Relaxed structures from a DFT study of CCO adsorbed on Cu(111)

They can include metastable forms and reference structures, such as a clean host or a free molecule. Learned potentials proposed many of the starting structures, and made any amorphous part.

A slab (C2Cu64O), relaxed in rev-vdW-DF2 with the first 32 atoms held:
67
Lattice="10.2041 0 0 -5.102 8.837 0 0 0 22.5" pbc="T T F"
Cu 1.276 0.736 6
Cu 3.826 0.736 6
Cu 6.378 0.736 6
Cu 8.929 0.736 6
Cu 0 2.946 6
Cu 2.551 2.946 6
Cu 5.102 2.946 6
Cu 7.653 2.946 6
Cu -1.276 5.155 6
Cu 1.275 5.155 6
Cu 3.826 5.155 6
Cu 6.378 5.155 6
Cu -2.551 7.364 6
Cu 0 7.364 6
Cu 2.551 7.364 6
Cu 5.102 7.364 6
Cu 0 0 8.083
Cu 2.551 0 8.083
Cu 5.102 0 8.083
Cu 7.653 0 8.083
Cu -1.276 2.209 8.083
Cu 1.275 2.209 8.083
Cu 3.826 2.209 8.083
Cu 6.378 2.209 8.083
Cu -2.551 4.418 8.083
Cu 0 4.418 8.083
Cu 2.551 4.418 8.083
Cu 5.102 4.418 8.083
Cu -3.827 6.628 8.083
Cu -1.276 6.628 8.083
Cu 1.276 6.628 8.083
Cu 3.826 6.628 8.083
Cu 5.075 1.493 10.136
Cu -1.298 3.692 10.148
Cu 3.803 3.696 10.132
Cu 6.346 3.696 10.135
Cu -2.581 5.908 10.148
Cu -0.026 5.906 10.15
Cu -1.305 8.118 10.148
Cu 1.256 8.116 10.148
Cu -0.025 1.479 10.159
Cu 2.506 1.484 10.173
Cu 7.648 1.476 10.172
Cu 1.25 3.693 10.152
Cu 2.529 5.909 10.152
Cu 5.071 5.925 10.172
Cu -3.858 8.119 10.151
Cu 3.809 8.119 10.159
Cu 3.813 0.76 12.198
Cu 6.324 0.761 12.202
Cu -0.03 2.994 12.2
Cu 2.532 2.984 12.2
Cu 5.068 2.966 12.21
Cu 7.605 2.981 12.202
Cu -1.308 5.173 12.215
Cu 1.242 5.175 12.218
Cu 3.785 5.154 12.2
Cu 6.35 5.156 12.198
Cu -2.56 7.37 12.194
Cu -0.031 7.384 12.215
Cu 2.495 7.367 12.2
Cu 1.301 0.794 12.279
Cu 8.838 0.79 12.295
Cu 5.066 7.314 12.277
C 10.18 0.015 13.486
C 10.167 0.013 14.802
O 10.157 0.01 15.975

A slab (C2Cu64O), relaxed in rev-vdW-DF2 with the first 32 atoms held:
67
Lattice="10.2041 0 0 -5.102 8.837 0 0 0 22.5" pbc="T T F"
Cu 1.276 0.736 6
Cu 3.826 0.736 6
Cu 6.378 0.736 6
Cu 8.929 0.736 6
Cu 0 2.946 6
Cu 2.551 2.946 6
Cu 5.102 2.946 6
Cu 7.653 2.946 6
Cu -1.276 5.155 6
Cu 1.275 5.155 6
Cu 3.826 5.155 6
Cu 6.378 5.155 6
Cu -2.551 7.364 6
Cu 0 7.364 6
Cu 2.551 7.364 6
Cu 5.102 7.364 6
Cu 0 0 8.083
Cu 2.551 0 8.083
Cu 5.102 0 8.083
Cu 7.653 0 8.083
Cu -1.276 2.209 8.083
Cu 1.275 2.209 8.083
Cu 3.826 2.209 8.083
Cu 6.378 2.209 8.083
Cu -2.551 4.418 8.083
Cu 0 4.418 8.083
Cu 2.551 4.418 8.083
Cu 5.102 4.418 8.083
Cu -3.827 6.628 8.083
Cu -1.276 6.628 8.083
Cu 1.276 6.628 8.083
Cu 3.826 6.628 8.083
Cu 5.066 1.485 10.144
Cu 7.631 1.485 10.148
Cu -1.308 3.695 10.139
Cu 3.802 3.696 10.139
Cu 6.348 3.707 10.144
Cu -3.853 8.116 10.149
Cu 1.248 8.122 10.139
Cu -0.013 1.478 10.162
Cu 2.512 1.487 10.163
Cu 1.249 3.698 10.15
Cu -2.579 5.923 10.162
Cu -0.027 5.907 10.15
Cu 2.524 5.907 10.15
Cu 5.071 5.918 10.163
Cu -1.317 8.109 10.162
Cu 3.816 8.109 10.162
Cu 3.818 0.776 12.204
Cu 6.34 0.755 12.209
Cu 8.867 0.772 12.205
Cu -0.039 2.981 12.196
Cu 2.519 2.986 12.198
Cu 5.065 2.967 12.207
Cu 7.617 2.969 12.209
Cu 6.339 5.142 12.204
Cu -1.299 5.164 12.2
Cu 1.239 5.176 12.221
Cu 3.776 5.162 12.198
Cu -0.02 7.379 12.2
Cu 2.501 7.38 12.196
Cu 1.247 0.815 12.288
Cu 5.019 7.349 12.289
Cu -2.546 7.361 12.285
C -3.867 8.124 13.509
C -3.857 8.121 14.825
O -3.85 8.119 15.999

A slab (C2Cu64O), relaxed in rev-vdW-DF2 with the first 32 atoms held:
67
Lattice="10.2041 0 0 -5.102 8.837 0 0 0 22.5" pbc="T T F"
Cu 1.276 0.736 6
Cu 3.826 0.736 6
Cu 6.378 0.736 6
Cu 8.929 0.736 6
Cu 0 2.946 6
Cu 2.551 2.946 6
Cu 5.102 2.946 6
Cu 7.653 2.946 6
Cu -1.276 5.155 6
Cu 1.275 5.155 6
Cu 3.826 5.155 6
Cu 6.378 5.155 6
Cu -2.551 7.364 6
Cu 0 7.364 6
Cu 2.551 7.364 6
Cu 5.102 7.364 6
Cu 0 0 8.083
Cu 2.551 0 8.083
Cu 5.102 0 8.083
Cu 7.653 0 8.083
Cu -1.276 2.209 8.083
Cu 1.275 2.209 8.083
Cu 3.826 2.209 8.083
Cu 6.378 2.209 8.083
Cu -2.551 4.418 8.083
Cu 0 4.418 8.083
Cu 2.551 4.418 8.083
Cu 5.102 4.418 8.083
Cu -3.827 6.628 8.083
Cu -1.276 6.628 8.083
Cu 1.276 6.628 8.083
Cu 3.826 6.628 8.083
Cu -0.031 1.491 10.148
Cu 2.529 1.489 10.148
Cu 1.246 3.703 10.135
Cu -0.025 5.906 10.132
Cu 2.518 5.906 10.135
Cu 5.077 5.901 10.148
Cu -3.854 8.116 10.15
Cu 3.794 8.118 10.147
Cu 5.082 1.492 10.159
Cu 7.62 1.492 10.151
Cu -1.322 3.694 10.171
Cu 3.82 3.686 10.173
Cu 6.351 3.689 10.158
Cu -2.579 5.903 10.152
Cu -1.3 8.118 10.152
Cu 1.242 8.135 10.172
Cu 3.766 0.74 12.199
Cu 8.917 0.743 12.194
Cu 1.241 0.757 12.215
Cu -0.017 2.97 12.197
Cu 2.494 2.971 12.201
Cu -1.298 5.193 12.199
Cu 1.238 5.176 12.209
Cu 3.776 5.191 12.201
Cu 6.344 5.202 12.199
Cu -2.588 7.384 12.217
Cu -0.045 7.364 12.2
Cu 2.52 7.366 12.198
Cu 5.066 7.382 12.215
Cu 6.338 0.688 12.279
Cu 5.008 2.999 12.296
Cu 7.676 3.003 12.276
C 6.351 2.227 13.484
C 6.356 2.229 14.801
O 6.362 2.232 15.974
